Relaxed structures from a DFT study of these cases:
- H2O adsorbed on a full inhibitor layer of butylphosphonic acid (bound by BuPO3H2 + OH* → PC4H10O3* + H2O; 4.5 per nm²) on hydroxylated monoclinic ZrO2(-111), with 4.5 bridging OH per nm²
- the reaction C4H10O3P* + H2O → BuPO3H2 + OH* at a full inhibitor layer of butylphosphonic acid (bound by BuPO3H2 + OH* → PC4H10O3* + H2O; 4.5 per nm²) on hydroxylated monoclinic ZrO2(-111), with 4.5 bridging OH per nm²

They can include metastable forms and reference structures, such as a clean host or a free molecule. Learned potentials proposed many of the starting structures, and made any amorphous part.

A slab (C24H68O91P6Zr36), relaxed in r2SCAN+rVV10 with the first 45 atoms held:
225
Lattice="11.9703 0 0 -4.9808 11.1149 0 0 0 32.5" pbc="T T F"
H 0.136 2.003 6.001
H 6.455 5.707 6.001
H 0.808 9.414 6
H 7.439 2.711 6.131
H 1.79 6.416 6.131
H -3.862 10.115 6.135
O -0.314 2.757 6.399
O 6.005 6.461 6.4
O 0.357 10.167 6.4
O 7.946 3.331 6.665
O 2.297 7.037 6.664
O -3.355 10.739 6.665
O 10.665 0.424 7.316
O 5.014 4.129 7.315
O -0.636 7.834 7.316
O 4.149 0.677 7.63
O 8.146 0.699 7.563
Zr 9.684 2.355 7.648
O -1.501 4.382 7.631
O 2.496 4.404 7.561
Zr 4.033 6.059 7.648
O -3.155 8.109 7.562
O 4.819 8.087 7.63
Zr -1.617 9.764 7.648
Zr 3.741 2.632 8.046
Zr -1.91 6.337 8.046
Zr 4.411 10.042 8.046
Zr 6.226 0.108 8.101
Zr 0.575 3.813 8.1
Zr 6.894 7.518 8.101
O 1.751 2.014 8.175
O 8.07 5.719 8.178
O 2.42 9.424 8.178
Zr 0.501 0.4 8.405
Zr 6.821 4.106 8.405
Zr 1.17 7.811 8.405
O 5.89 2.14 8.743
O 0.24 5.845 8.743
O 6.559 9.55 8.743
O -0.659 2.231 9.026
O 5.661 5.936 9.027
O 0.01 9.641 9.027
O 8.57 3.07 9.241
O 2.919 6.775 9.241
O -2.731 10.48 9.241
O 3.805 3.038 9.98
O -1.847 6.71 9.991
O 4.463 10.437 9.979
O 6.674 0.197 10.318
O 1.027 3.912 10.327
O 7.351 7.59 10.313
O 0.238 0.312 10.541
O 6.569 4.021 10.543
O 0.91 7.722 10.537
Zr 5.549 2.048 10.88
Zr -0.106 5.755 10.894
Zr 6.208 9.448 10.864
O 4.916 7.866 11.029
O 4.246 0.469 11.05
O -1.402 4.16 11.067
Zr 6.068 6.039 11.136
Zr 0.391 9.749 11.138
Zr -0.26 2.342 11.158
Zr 2.972 7.253 11.246
Zr -2.685 10.95 11.234
Zr 8.62 3.528 11.262
O 9.763 1.725 11.436
O 4.105 5.463 11.426
O -1.553 9.144 11.404
Zr 8.433 0.163 11.589
Zr 2.801 3.883 11.583
Zr -2.84 7.552 11.596
O 1.821 1.875 11.814
O 2.434 9.282 11.847
O 8.133 5.563 11.869
O 7.308 1.99 12.114
O 1.677 5.714 12.118
O -3.987 9.381 12.067
O 4.53 2.955 12.442
O 5.133 10.248 12.438
O -1.107 6.617 12.485
O -0.147 2.824 13.206
O 6.154 6.486 13.172
O 0.432 10.162 13.205
O 8.918 3.651 13.439
O -2.341 11.055 13.411
O 3.338 7.466 13.478
O 8.096 0.022 13.704
O 2.459 3.752 13.712
O -3.197 7.494 13.703
O 0.179 0.188 13.879
Zr 1.562 1.733 13.922
Zr 2.137 9.181 13.949
Zr 7.883 5.437 13.993
O 0.894 7.582 14.161
O 6.524 3.897 14.291
Zr -3.654 9.496 14.253
Zr 7.65 2.067 14.425
Zr 2.022 5.766 14.359
Zr 5.241 10.829 14.416
O 5.702 1.458 14.476
Zr 4.536 3.322 14.462
Zr -1.109 7.1 14.544
O 6.402 8.909 14.614
Zr -1.339 3.628 14.667
O 0.167 5.072 14.719
Zr 5.05 7.281 14.654
Zr -0.685 11.011 14.728
O 9.746 1.674 14.769
O 4.081 5.4 14.866
O -1.621 9.105 14.948
O -2.317 5.482 15.024
O 3.286 1.712 15.066
O 3.914 9.176 15.289
O 6.949 6.374 15.704
O 1.266 9.853 15.791
O 0.649 1.848 15.915
O -3.522 10.584 16.202
O 8.231 3.439 16.263
H 3.951 9.172 16.255
O 7.454 0.868 16.368
O 5.982 11.041 16.443
O 1.923 6.358 16.466
H 1.658 2.742 16.612
O -0.518 7.098 16.618
P 0.392 0.482 16.668
O -1.313 3.435 16.829
O 4.758 3.457 16.762
P 1.41 10.986 16.832
O 4.922 0.343 16.901
O 5.081 7.343 16.886
O 2.224 3.491 17.006
P 6.39 6.604 17.115
H 5.69 4.537 17.299
P 0.664 6.46 17.331
H 8.51 1.308 17.419
P 9.236 3.275 17.397
H -0.295 4.453 17.44
P 3.578 3.27 17.712
H 7.632 8.501 17.747
H 4.174 1.185 17.763
O 6.205 5.238 17.829
O 0.247 5.092 17.978
H 8.523 7.011 17.983
H 3.32 8.891 18.047
O 9.052 1.864 18.061
C 7.548 7.483 18.141
H 4.083 10.474 18.101
C 0.503 0.919 18.41
O 3.65 1.853 18.371
H 0.988 1.895 18.472
C 1.939 10.515 18.467
H -2.273 5.271 18.56
H 3.402 5.422 18.628
C 3.316 9.852 18.575
H 11.428 1.079 18.696
H 8.011 4.778 18.691
H 1.733 8.112 18.675
C 9.037 4.423 18.765
H -0.701 8.636 18.812
C 1.007 7.332 18.86
H 1.155 9.907 18.914
H 6.916 0.347 19.02
H 6.644 2.686 18.991
C 3.648 4.442 19.052
H -2.762 10.916 19.07
H 4.694 4.483 19.362
H -4.295 10.115 19.385
C -3.796 11.086 19.387
H 5.331 2.12 19.511
H 1.484 6.601 19.519
H -1.02 7.068 19.506
C -0.282 7.876 19.481
C 7.149 7.462 19.625
O 6.21 2.399 19.803
H 6.428 8.264 19.81
H -0.799 2.91 19.87
H 6.631 6.528 19.867
H 1.727 4.227 20.038
H 4.604 8.972 20.039
C 3.714 9.605 20.031
C 9.268 3.869 20.177
H 9.751 0.358 20.319
H 8.699 2.945 20.304
C 2.79 4.094 20.267
H -3.074 8.515 20.297
H -0.68 4.559 20.43
H -2.953 6.775 20.414
H 2.931 3.039 20.521
H 2.929 9.025 20.529
C -1.25 3.632 20.559
C 8.334 7.616 20.566
H 1.279 1.662 20.697
C 1.154 0.579 20.793
C 3.99 10.886 20.81
H 8.087 0.408 20.882
H 8.832 4.585 20.884
C -0.128 8.436 20.893
H 0.635 9.223 20.909
H 0.158 0.437 21.227
H 3.082 6 21.236
H -1.063 8.926 21.171
H 3.22 0.222 21.322
C 3.197 4.935 21.474
C 2.222 0.05 21.736
H 4.267 4.783 21.654
H 1.179 6.92 21.744
H 4.321 10.661 21.826
H -0.539 6.579 21.931
C 0.208 7.378 21.934
H -2.867 10.094 21.914
C -1.134 3.131 21.992
C 7.905 7.67 22.024
H 10.257 2.214 22.13
H 7.236 8.515 22.206
H -0.101 2.917 22.268
H 7.369 6.759 22.305
H 1.341 4.74 22.58
H 2.173 0.548 22.707
H -1.521 3.872 22.696
C 2.411 4.581 22.726
H -3.208 7.771 22.692
H 0.239 7.803 22.939
H 2.556 3.53 22.988
H 2.723 5.184 23.581

A slab (C24H68O91P6Zr36), relaxed in r2SCAN+rVV10 with the first 45 atoms held:
225
Lattice="11.9703 0 0 -4.9808 11.1149 0 0 0 32.5" pbc="T T F"
H 0.136 2.003 6.001
H 6.455 5.707 6.001
H 0.808 9.414 6
H 7.439 2.711 6.131
H 1.79 6.416 6.131
H -3.862 10.115 6.135
O -0.314 2.757 6.399
O 6.005 6.461 6.4
O 0.357 10.167 6.4
O 7.946 3.331 6.665
O 2.297 7.037 6.664
O -3.355 10.739 6.665
O 10.665 0.424 7.316
O 5.014 4.129 7.315
O -0.636 7.834 7.316
O 4.149 0.677 7.63
O 8.146 0.699 7.563
Zr 9.684 2.355 7.648
O -1.501 4.382 7.631
O 2.496 4.404 7.561
Zr 4.033 6.059 7.648
O -3.155 8.109 7.562
O 4.819 8.087 7.63
Zr -1.617 9.764 7.648
Zr 3.741 2.632 8.046
Zr -1.91 6.337 8.046
Zr 4.411 10.042 8.046
Zr 6.226 0.108 8.101
Zr 0.575 3.813 8.1
Zr 6.894 7.518 8.101
O 1.751 2.014 8.175
O 8.07 5.719 8.178
O 2.42 9.424 8.178
Zr 0.501 0.4 8.405
Zr 6.821 4.106 8.405
Zr 1.17 7.811 8.405
O 5.89 2.14 8.743
O 0.24 5.845 8.743
O 6.559 9.55 8.743
O -0.659 2.231 9.026
O 5.661 5.936 9.027
O 0.01 9.641 9.027
O 8.57 3.07 9.241
O 2.919 6.775 9.241
O -2.731 10.48 9.241
O 3.805 3.038 9.981
O -1.848 6.71 9.991
O 4.464 10.438 9.977
O 6.673 0.199 10.318
O 1.028 3.912 10.326
O 7.351 7.59 10.313
O 0.238 0.312 10.541
O 6.57 4.022 10.543
O 0.91 7.721 10.537
Zr 5.547 2.049 10.88
Zr -0.106 5.755 10.894
Zr 6.209 9.448 10.863
O 4.246 0.469 11.049
O 4.916 7.866 11.03
O -1.402 4.161 11.065
Zr 6.068 6.039 11.136
Zr 0.39 9.75 11.138
Zr -0.26 2.341 11.156
Zr 2.971 7.252 11.246
Zr -2.686 10.949 11.235
Zr 8.62 3.532 11.262
O 9.763 1.727 11.438
O 4.105 5.462 11.426
O -1.553 9.143 11.404
Zr 8.432 0.165 11.586
Zr 2.801 3.884 11.584
Zr -2.84 7.551 11.598
O 1.822 1.874 11.814
O 2.434 9.283 11.844
O 8.133 5.564 11.874
O 7.307 1.993 12.114
O 1.676 5.712 12.119
O -3.987 9.381 12.067
O 4.531 2.956 12.444
O 5.13 10.247 12.435
O -1.108 6.617 12.486
O -0.145 2.828 13.202
O 6.158 6.486 13.172
O 0.429 10.163 13.206
O 8.917 3.655 13.439
O -2.339 11.054 13.412
O 3.334 7.458 13.474
O 8.096 0.027 13.7
O 2.461 3.751 13.711
O -3.197 7.497 13.706
O 0.179 0.191 13.871
Zr 1.565 1.731 13.922
Zr 2.135 9.181 13.944
Zr 7.882 5.44 14.002
O 0.894 7.581 14.157
O 6.521 3.899 14.293
Zr -3.653 9.5 14.256
Zr 7.649 2.069 14.419
Zr 2.024 5.763 14.365
Zr 5.241 10.833 14.409
O 5.701 1.458 14.479
Zr 4.534 3.321 14.466
Zr -1.108 7.104 14.544
Zr 5.047 7.287 14.643
O 6.402 8.913 14.608
Zr -1.336 3.628 14.662
O 0.17 5.072 14.725
Zr -0.681 11.011 14.738
O 9.742 1.679 14.773
O 4.087 5.398 14.873
O -2.312 5.485 15.023
O -1.622 9.108 14.954
O 3.287 1.707 15.064
O 3.914 9.182 15.269
O 6.945 6.386 15.718
O 1.286 9.863 15.783
O 0.63 1.864 15.904
H 3.943 9.153 16.235
O -3.525 10.605 16.201
O 8.227 3.464 16.255
O 7.443 0.896 16.38
O 5.979 11.046 16.431
O 1.93 6.389 16.463
H 1.63 2.814 16.581
O -0.513 7.108 16.616
P 0.384 0.499 16.663
O 4.755 3.416 16.787
O -1.315 3.451 16.829
P 1.42 10.984 16.841
O 4.933 0.323 16.924
O 2.225 3.567 16.911
O 5.059 7.374 16.863
P 6.359 6.629 17.117
H 5.639 4.57 17.316
P 0.673 6.478 17.329
H 8.493 1.352 17.418
P 9.232 3.318 17.388
H -0.286 4.475 17.431
P 3.526 3.242 17.686
H 4.058 10.517 17.713
H 4.081 1.159 17.772
O 6.146 5.274 17.839
H 7.53 8.543 17.821
O 0.256 5.108 17.974
H 8.485 7.084 17.989
O 9.036 1.908 18.07
H 3.491 8.91 18.139
H 6.117 2.621 18.17
C 7.492 7.507 18.172
O 3.456 1.806 18.267
C 0.456 0.941 18.407
C 3.465 9.964 18.444
C 2.022 10.487 18.449
H 0.943 1.915 18.48
H -2.285 5.333 18.516
H 7.994 4.827 18.648
H 11.374 1.1 18.665
C 9.025 4.488 18.735
H 3.435 5.373 18.671
H 1.795 8.075 18.716
H -0.643 8.725 18.72
C 1.006 7.346 18.866
H 1.306 9.811 18.905
H 6.932 0.301 19.026
H 7.309 2.365 19.065
O 6.354 2.503 19.102
C 3.622 4.367 19.065
H -2.823 10.963 19.142
H 4.663 4.332 19.393
H -1.055 7.184 19.417
C -0.284 7.961 19.419
H -4.353 10.125 19.364
C -3.875 11.107 19.404
H 1.403 6.591 19.549
H 5.256 9.964 19.603
C 7.109 7.401 19.658
C 4.184 10.099 19.786
H -0.842 2.963 19.866
H 6.686 6.414 19.866
H 6.317 8.123 19.882
H 1.666 4.17 19.981
H 9.051 0.013 20.146
C 2.718 4.03 20.249
C 9.248 3.971 20.161
H 8.655 3.068 20.328
H -2.926 6.857 20.393
H -3.202 8.579 20.36
H 2.85 2.976 20.509
H -0.685 4.601 20.452
H 3.849 8.08 20.491
C -1.282 3.688 20.558
C 8.29 7.624 20.591
H 1.112 1.663 20.741
C 0.984 0.579 20.813
H 8.834 4.718 20.849
C -0.186 8.54 20.828
C 3.721 9.108 20.844
H 0.554 9.346 20.856
H -1.142 9.014 21.066
H 2.665 9.242 21.089
H -0.039 0.428 21.178
H 2.984 5.944 21.204
H 3.011 0.232 21.476
C 3.083 4.883 21.461
H 4.144 4.728 21.689
C 1.991 0.042 21.819
H 1.131 7.074 21.754
H 4.289 9.216 21.77
H -0.584 6.685 21.876
C 0.14 7.506 21.896
C -1.21 3.161 21.984
H -3.097 10.083 21.973
H 10.16 2.253 22.091
C 7.881 7.571 22.055
H -0.19 2.92 22.282
H 7.423 6.608 22.296
H 7.15 8.35 22.288
H 1.182 4.754 22.494
H -1.601 3.898 22.693
C 2.24 4.563 22.685
H -3.232 7.708 22.718
H 1.869 0.524 22.792
H 0.117 7.946 22.895
H 2.343 3.51 22.962
H 2.536 5.166 23.545

A slab (C24H66O90P6Zr36), relaxed in r2SCAN+rVV10 with the first 45 atoms held:
222
Lattice="11.9703 0 0 -4.9808 11.1149 0 0 0 32.5" pbc="T T F"
H 0.136 2.003 6.001
H 6.455 5.707 6.001
H 0.808 9.414 6
H 7.439 2.711 6.131
H 1.79 6.416 6.131
H -3.862 10.115 6.135
O -0.314 2.757 6.399
O 6.005 6.461 6.4
O 0.357 10.167 6.4
O 7.946 3.331 6.665
O 2.297 7.037 6.664
O -3.355 10.739 6.665
O 10.665 0.424 7.316
O 5.014 4.129 7.315
O -0.636 7.834 7.316
O 4.149 0.677 7.63
O 8.146 0.699 7.563
Zr 9.684 2.355 7.648
O -1.501 4.382 7.631
O 2.496 4.404 7.561
Zr 4.033 6.059 7.648
O -3.155 8.109 7.562
O 4.819 8.087 7.63
Zr -1.617 9.764 7.648
Zr 3.741 2.632 8.046
Zr -1.91 6.337 8.046
Zr 4.411 10.042 8.046
Zr 6.226 0.108 8.101
Zr 0.575 3.813 8.1
Zr 6.894 7.518 8.101
O 1.751 2.014 8.175
O 8.07 5.719 8.178
O 2.42 9.424 8.178
Zr 0.501 0.4 8.405
Zr 6.821 4.106 8.405
Zr 1.17 7.811 8.405
O 5.89 2.14 8.743
O 0.24 5.845 8.743
O 6.559 9.55 8.743
O -0.659 2.231 9.026
O 5.661 5.936 9.027
O 0.01 9.641 9.027
O 8.57 3.07 9.241
O 2.919 6.775 9.241
O -2.731 10.48 9.241
O 3.805 3.034 9.98
O -1.846 6.714 9.99
O 4.462 10.436 9.98
O 6.674 0.194 10.32
O 1.027 3.913 10.325
O 7.351 7.591 10.313
O 0.237 0.313 10.54
O 6.569 4.02 10.544
O 0.911 7.724 10.537
Zr 5.549 2.047 10.881
Zr -0.107 5.755 10.891
Zr 6.207 9.449 10.865
O 4.916 7.867 11.029
O 4.248 0.468 11.059
O -1.402 4.161 11.063
Zr 6.067 6.039 11.135
Zr 0.394 9.748 11.143
Zr -0.262 2.343 11.157
Zr 2.972 7.257 11.246
Zr -2.687 10.952 11.232
Zr 8.62 3.528 11.261
O 9.763 1.723 11.435
O 4.104 5.464 11.426
O -1.551 9.146 11.41
Zr 8.434 0.159 11.592
Zr 2.801 3.884 11.58
Zr -2.841 7.553 11.595
O 1.817 1.877 11.814
O 8.133 5.563 11.867
O 2.434 9.28 11.855
O 7.31 1.986 12.114
O 1.676 5.716 12.114
O -3.987 9.383 12.065
O 4.53 2.958 12.439
O 5.134 10.246 12.441
O -1.11 6.617 12.482
O -0.152 2.827 13.207
O 6.154 6.486 13.171
O 0.442 10.158 13.219
O 8.92 3.651 13.437
O -2.353 11.062 13.406
O 3.338 7.464 13.482
O 8.099 0.017 13.71
O 2.457 3.756 13.706
O -3.2 7.495 13.701
O 0.175 0.189 13.881
Zr 1.551 1.74 13.923
Zr 7.882 5.435 13.991
Zr 2.143 9.176 13.968
O 0.891 7.583 14.156
O 6.525 3.894 14.286
Zr -3.656 9.497 14.252
Zr 7.651 2.065 14.42
Zr 2.021 5.764 14.351
Zr 5.241 10.829 14.422
O 5.702 1.455 14.459
Zr 4.536 3.325 14.46
Zr -1.111 7.103 14.536
O 6.408 8.903 14.615
Zr -1.343 3.633 14.675
O 0.165 5.074 14.711
Zr 5.052 7.277 14.657
Zr -0.7 11.022 14.704
O 9.75 1.674 14.771
O 4.083 5.397 14.868
O -1.618 9.11 14.938
O -2.319 5.488 15.02
O 3.279 1.722 15.055
O 3.931 9.169 15.295
O 6.929 6.35 15.706
O 0.645 1.851 15.923
O 1.351 9.789 15.875
O 8.255 3.448 16.243
O -3.523 10.586 16.197
H 3.955 9.138 16.26
O 7.455 0.87 16.356
O 1.922 6.364 16.443
O 5.98 11.039 16.447
H 1.673 2.766 16.633
O -0.53 7.085 16.613
P 0.391 0.482 16.669
O 4.907 0.315 16.821
O 4.774 3.426 16.761
O -1.298 3.471 16.844
P 1.408 10.996 16.83
O 5.082 7.353 16.896
O 2.245 3.506 17.023
P 6.379 6.592 17.119
H 5.687 4.515 17.312
P 0.674 6.483 17.317
H 8.519 1.326 17.404
P 9.245 3.29 17.39
H -0.26 4.482 17.491
H 4.154 1.132 17.718
P 3.6 3.214 17.712
O 6.176 5.234 17.844
H 7.632 8.48 17.752
H 8.539 6.989 17.922
O 9.073 1.873 18.042
O 0.283 5.131 18.017
C 7.568 7.453 18.126
O 3.616 1.782 18.316
H 3.976 10.595 18.316
C 0.507 0.89 18.421
H 1.431 8.401 18.407
H 0.963 1.879 18.499
H 8.02 4.83 18.634
H -2.236 5.253 18.607
C 1.812 10.748 18.558
H 11.432 1.004 18.729
H 3.541 5.34 18.731
C 9.024 4.435 18.758
C 1.055 7.451 18.77
H 3.213 9.114 18.85
H 6.699 0.662 18.934
H 1 10.193 19.027
C 3.184 10.202 18.96
H -2.718 10.903 18.984
C 3.697 4.323 19.106
H -0.969 8.085 19.073
H 1.874 6.948 19.294
H -4.221 10.065 19.325
C -3.74 11.045 19.346
H 4.728 4.273 19.464
C 7.222 7.397 19.62
C -0.173 7.624 19.666
H -0.981 2.774 19.849
H 6.449 8.139 19.833
H 1.706 4.145 19.925
H 6.782 6.425 19.867
H -0.532 6.627 19.943
H 8.497 2.971 20.247
C 9.15 3.845 20.166
C 2.739 3.964 20.239
H -3.027 8.536 20.233
H 5.598 10.158 20.316
H -2.832 6.809 20.378
C 3.484 10.586 20.407
H 8.565 0.56 20.454
H 2.829 2.895 20.453
C 8.422 7.623 20.529
C -1.408 3.463 20.584
H -0.771 4.354 20.562
H 1.253 1.573 20.726
H 0.232 9.484 20.708
C 1.261 0.481 20.778
H 8.761 4.585 20.876
C 0.039 8.434 20.945
C 4.738 9.924 20.948
H 4.628 8.836 20.972
H 2.626 10.324 21.036
H 3.393 0.345 21.099
H 0.335 0.208 21.293
H 2.985 5.815 21.313
H 2.123 7.974 21.367
C 3.053 4.74 21.512
H -0.904 8.431 21.499
C 2.467 0.04 21.594
H -2.482 10.072 21.716
H 4.094 4.549 21.796
C 1.144 7.904 21.846
H 9.993 1.908 21.979
C 10.587 2.826 21.966
C 8.019 7.699 21.994
H 4.967 10.257 21.963
H 0.973 6.855 22.097
H 7.36 8.553 22.173
H -0.371 2.568 22.279
H 7.479 6.798 22.298
H 1.085 4.548 22.402
H 2.456 0.482 22.593
H -3.084 7.803 22.649
H 10.166 3.5 22.717
C 2.13 4.359 22.659
H 1.197 8.466 22.78
H 2.221 3.295 22.891
H 2.358 4.921 23.567

A slab (C24H66O90P6Zr36), relaxed in r2SCAN+rVV10 with the first 45 atoms held:
222
Lattice="11.9703 0 0 -4.9808 11.1149 0 0 0 32.5" pbc="T T F"
H 0.136 2.003 6.001
H 6.455 5.707 6.001
H 0.808 9.414 6
H 7.439 2.711 6.131
H 1.79 6.416 6.131
H -3.862 10.115 6.135
O -0.314 2.757 6.399
O 6.005 6.461 6.4
O 0.357 10.167 6.4
O 7.946 3.331 6.665
O 2.297 7.037 6.664
O -3.355 10.739 6.665
O 10.665 0.424 7.316
O 5.014 4.129 7.315
O -0.636 7.834 7.316
O 4.149 0.677 7.63
O 8.146 0.699 7.563
Zr 9.684 2.355 7.648
O -1.501 4.382 7.631
O 2.496 4.404 7.561
Zr 4.033 6.059 7.648
O -3.155 8.109 7.562
O 4.819 8.087 7.63
Zr -1.617 9.764 7.648
Zr 3.741 2.632 8.046
Zr -1.91 6.337 8.046
Zr 4.411 10.042 8.046
Zr 6.226 0.108 8.101
Zr 0.575 3.813 8.1
Zr 6.894 7.518 8.101
O 1.751 2.014 8.175
O 8.07 5.719 8.178
O 2.42 9.424 8.178
Zr 0.501 0.4 8.405
Zr 6.821 4.106 8.405
Zr 1.17 7.811 8.405
O 5.89 2.14 8.743
O 0.24 5.845 8.743
O 6.559 9.55 8.743
O -0.659 2.231 9.026
O 5.661 5.936 9.027
O 0.01 9.641 9.027
O 8.57 3.07 9.241
O 2.919 6.775 9.241
O -2.731 10.48 9.241
O 3.805 3.037 9.981
O -1.847 6.712 9.99
O 4.463 10.437 9.978
O 6.673 0.197 10.318
O 1.028 3.912 10.326
O 7.351 7.59 10.313
O 0.238 0.313 10.541
O 6.569 4.022 10.543
O 0.91 7.722 10.537
Zr 5.548 2.048 10.881
Zr -0.106 5.755 10.893
Zr 6.209 9.448 10.864
O 4.916 7.866 11.029
O 4.247 0.468 11.053
O -1.402 4.161 11.065
Zr 6.068 6.039 11.136
Zr 0.391 9.749 11.139
Zr -0.261 2.342 11.158
Zr 2.972 7.253 11.246
Zr -2.686 10.95 11.234
Zr 8.62 3.53 11.261
O 9.763 1.725 11.436
O 4.105 5.463 11.427
O -1.552 9.145 11.406
Zr 8.433 0.162 11.588
Zr 2.801 3.883 11.584
Zr -2.841 7.552 11.596
O 1.82 1.876 11.816
O 2.434 9.281 11.847
O 8.133 5.564 11.871
O 7.309 1.99 12.113
O 1.676 5.713 12.118
O -3.987 9.382 12.067
O 4.529 2.955 12.443
O 5.133 10.247 12.437
O -1.108 6.618 12.483
O -0.149 2.826 13.206
O 6.155 6.487 13.173
O 0.434 10.159 13.211
O 8.919 3.654 13.436
O -2.343 11.059 13.411
O 3.338 7.463 13.478
O 8.097 0.021 13.701
O 2.459 3.753 13.713
O -3.198 7.495 13.703
O 0.179 0.188 13.879
Zr 1.559 1.736 13.924
Zr 7.882 5.436 13.996
Zr 2.14 9.179 13.952
O 0.894 7.581 14.159
O 6.521 3.897 14.285
Zr -3.654 9.498 14.255
Zr 7.65 2.067 14.417
Zr 2.021 5.765 14.358
Zr 5.241 10.831 14.414
O 5.701 1.456 14.47
Zr 4.534 3.322 14.466
Zr -1.11 7.102 14.538
O 6.406 8.906 14.615
Zr -1.341 3.63 14.671
O 0.166 5.072 14.716
Zr 5.05 7.281 14.652
Zr -0.69 11.015 14.723
O 9.749 1.675 14.765
O 4.082 5.399 14.87
O -1.62 9.109 14.948
O -2.316 5.486 15.022
O 3.282 1.714 15.066
O 3.923 9.176 15.281
O 6.938 6.364 15.713
O 1.306 9.826 15.819
O 0.64 1.853 15.915
O 8.243 3.446 16.236
H 3.958 9.171 16.246
O -3.525 10.591 16.206
O 7.46 0.87 16.353
O 5.978 11.04 16.441
O 1.92 6.361 16.463
H 1.663 2.766 16.629
O -0.524 7.098 16.612
P 0.386 0.488 16.667
O 4.76 3.429 16.768
O -1.311 3.453 16.837
P 1.418 10.99 16.825
O 4.927 0.325 16.878
O 5.069 7.351 16.887
O 2.23 3.506 17.024
P 6.368 6.598 17.12
H 5.673 4.517 17.308
P 0.663 6.474 17.326
H 8.495 1.328 17.404
P 9.23 3.287 17.385
H -0.292 4.473 17.466
P 3.584 3.226 17.72
H 4.159 1.15 17.768
O 6.167 5.236 17.838
H 7.584 8.499 17.788
O 9.051 1.875 18.047
O 0.246 5.117 18.002
H 8.51 7.023 17.967
H 3.329 8.964 18.07
H 4.09 10.545 18.119
C 7.528 7.469 18.155
O 3.601 1.802 18.343
C 0.475 0.93 18.411
H 0.982 1.894 18.482
C 1.948 10.585 18.484
H 7.995 4.818 18.617
H -2.269 5.273 18.565
H 1.717 8.176 18.606
C 3.326 9.925 18.598
H 11.397 1.113 18.669
C 9.008 4.445 18.739
H 3.498 5.368 18.691
C 1.01 7.388 18.829
H -0.69 8.7 18.782
H 6.936 0.445 18.986
H 1.168 9.999 18.968
C 3.675 4.363 19.091
H -2.827 10.912 19.13
H 4.711 4.34 19.436
C -0.281 7.931 19.446
H -4.377 10.116 19.378
C -3.871 11.085 19.407
H 1.512 6.686 19.501
H -1.024 7.128 19.456
C 7.157 7.398 19.643
H -0.955 2.828 19.931
H 6.698 6.43 19.871
H 6.393 8.15 19.859
H 1.701 4.194 19.961
H 4.676 9.113 20.037
C 3.736 9.67 20.048
C 9.157 3.889 20.159
H 8.546 2.988 20.261
C 2.744 4.03 20.254
H -3.116 8.532 20.321
H 9.585 0.513 20.369
H -2.899 6.8 20.392
H 2.844 2.969 20.502
H -0.769 4.482 20.46
H 3 9.014 20.528
C -1.386 3.586 20.593
C 8.345 7.598 20.572
H 1.145 1.65 20.738
C 1.026 0.565 20.817
H 8.731 4.627 20.851
C -0.137 8.471 20.868
H 0.66 9.222 20.91
C 3.915 10.942 20.867
H 7.952 0.359 21.009
H -1.057 8.998 21.133
H 0.018 0.408 21.218
H 3.001 5.921 21.259
H 3.077 0.232 21.413
C 3.089 4.852 21.491
H 4.144 4.689 21.741
H 1.077 6.875 21.709
C 2.069 0.036 21.79
H -0.658 6.63 21.885
C 0.133 7.386 21.901
H -3.006 10.075 21.944
H 4.313 10.716 21.859
C -1.332 3.112 22.038
C 7.932 7.589 22.036
H 10.004 2.234 22.184
H -0.319 2.843 22.341
H 7.445 6.646 22.297
H 7.224 8.395 22.251
H 1.163 4.663 22.468
H -1.688 3.892 22.718
C 2.219 4.496 22.687
H -3.179 7.715 22.698
H 1.977 0.515 22.768
H 2.338 3.442 22.95
H 0.184 7.797 22.911
H 2.475 5.092 23.566
